Relaxed structures: Cr(110) on In2O3(01−12) (corundum structure)

The metal film is strained to fit the substrate, and the learned potential PET-MAD placed it. DFT then relaxed the substrate's upper half and the film's two nearest planes, with the rest of the film rigid.

The substrate's slab alone (36 In and 54 O atoms), relaxed in r2SCAN+rVV10:
90
Lattice="0 5.7782 0 -16.4918 0 0 0 0 29.4203" pbc="T T F"
O -15.674 1.825 5.5
O -10.177 1.825 5.5
O -4.679 1.825 5.5
O -14.564 4.714 5.5
O -9.067 4.714 5.5
O -3.57 4.714 5.5
In -13.867 0.891 5.866
In -8.369 0.891 5.866
In -2.872 0.891 5.866
In -16.372 3.78 5.866
In -10.874 3.78 5.866
In -5.377 3.78 5.866
O -12.63 2.499 6.536
O -7.133 2.499 6.536
O -1.636 2.499 6.536
O -12.11 5.388 6.536
O -6.613 5.388 6.536
O -1.116 5.388 6.536
In -11.013 1.202 7.462
In -5.516 1.202 7.462
In -0.019 1.202 7.462
In -13.728 4.092 7.462
In -8.23 4.092 7.462
In -2.733 4.092 7.462
O -14.567 0.398 7.881
O -9.07 0.398 7.881
O -3.573 0.398 7.881
O -15.671 3.287 7.88
O -10.173 3.287 7.88
O -4.676 3.287 7.88
O -11.818 1.434 9.427
O -6.321 1.434 9.427
O -0.824 1.434 9.427
O -12.921 4.324 9.427
O -7.424 4.324 9.427
O -1.926 4.324 9.427
In -13.745 0.615 9.801
In -8.248 0.615 9.801
In -2.75 0.615 9.801
In -10.995 3.504 9.801
In -5.497 3.504 9.801
In 0 3.504 9.801
O -14.863 2.204 10.639
O -9.366 2.204 10.639
O -3.869 2.204 10.639
O -15.372 5.093 10.639
O -9.875 5.093 10.639
O -4.378 5.093 10.639
In -10.995 0.904 11.472
In -5.498 0.904 11.472
In -0.001 0.904 11.472
In -13.744 3.793 11.472
In -8.247 3.793 11.472
In -2.75 3.793 11.472
O -12.921 0.084 11.845
O -7.424 0.084 11.845
O -1.927 0.084 11.845
O -11.818 2.974 11.845
O -6.321 2.974 11.845
O -0.824 2.974 11.845
O -15.672 1.12 13.392
O -10.175 1.12 13.392
O -4.678 1.12 13.392
O -14.567 4.009 13.392
O -9.07 4.009 13.392
O -3.573 4.009 13.392
In -13.729 0.316 13.81
In -8.231 0.316 13.81
In -2.734 0.316 13.81
In -11.013 3.205 13.81
In -5.516 3.205 13.81
In -0.019 3.205 13.81
O -12.631 1.908 14.735
O -7.134 1.908 14.735
O -1.636 1.908 14.735
O -12.112 4.797 14.736
O -6.614 4.797 14.736
O -1.117 4.797 14.736
In -16.373 0.627 15.405
In -10.876 0.627 15.405
In -5.378 0.627 15.405
In -13.867 3.516 15.405
In -8.37 3.516 15.405
In -2.873 3.516 15.405
O -15.675 2.584 15.771
O -10.178 2.584 15.771
O -4.681 2.584 15.771
O -14.565 5.473 15.771
O -9.068 5.473 15.771
O -3.57 5.473 15.771

The strained film alone (64 Cr atoms), relaxed in r2SCAN+rVV10:
64
Lattice="0 5.7782 0 -16.4918 0 0 0 0 29.4203" pbc="T T F"
Cr -16.153 0.616 17.983
Cr -12.03 0.616 17.983
Cr -7.907 0.616 17.983
Cr -3.784 0.616 17.983
Cr -14.091 2.06 17.983
Cr -9.968 2.06 17.983
Cr -5.846 2.06 17.983
Cr -1.723 2.06 17.983
Cr -16.153 3.505 17.983
Cr -12.03 3.505 17.983
Cr -7.907 3.505 17.983
Cr -3.784 3.505 17.983
Cr -14.091 4.949 17.983
Cr -9.968 4.949 17.983
Cr -5.846 4.949 17.983
Cr -1.723 4.949 17.983
Cr -14.092 0.616 20.071
Cr -9.969 0.616 20.071
Cr -5.846 0.616 20.071
Cr -1.723 0.616 20.071
Cr -16.154 2.061 20.071
Cr -12.031 2.061 20.071
Cr -7.908 2.061 20.071
Cr -3.785 2.061 20.071
Cr -14.092 3.505 20.071
Cr -9.969 3.505 20.071
Cr -5.846 3.505 20.071
Cr -1.723 3.505 20.071
Cr -16.154 4.95 20.071
Cr -12.031 4.95 20.071
Cr -7.908 4.95 20.071
Cr -3.785 4.95 20.071
Cr -16.154 0.616 22.166
Cr -12.031 0.616 22.166
Cr -7.908 0.616 22.166
Cr -3.785 0.616 22.166
Cr -14.092 2.061 22.166
Cr -9.969 2.061 22.166
Cr -5.846 2.061 22.166
Cr -1.723 2.061 22.166
Cr -16.154 3.505 22.166
Cr -12.031 3.505 22.166
Cr -7.908 3.505 22.166
Cr -3.785 3.505 22.166
Cr -14.092 4.95 22.166
Cr -9.969 4.95 22.166
Cr -5.846 4.95 22.166
Cr -1.723 4.95 22.166
Cr -14.092 0.616 24.249
Cr -9.969 0.616 24.249
Cr -5.846 0.616 24.249
Cr -1.723 0.616 24.249
Cr -16.154 2.061 24.249
Cr -12.031 2.061 24.249
Cr -7.908 2.061 24.249
Cr -3.785 2.061 24.249
Cr -14.092 3.505 24.249
Cr -9.969 3.505 24.249
Cr -5.846 3.505 24.249
Cr -1.723 3.505 24.249
Cr -16.154 4.95 24.249
Cr -12.031 4.95 24.249
Cr -7.908 4.95 24.249
Cr -3.785 4.95 24.249
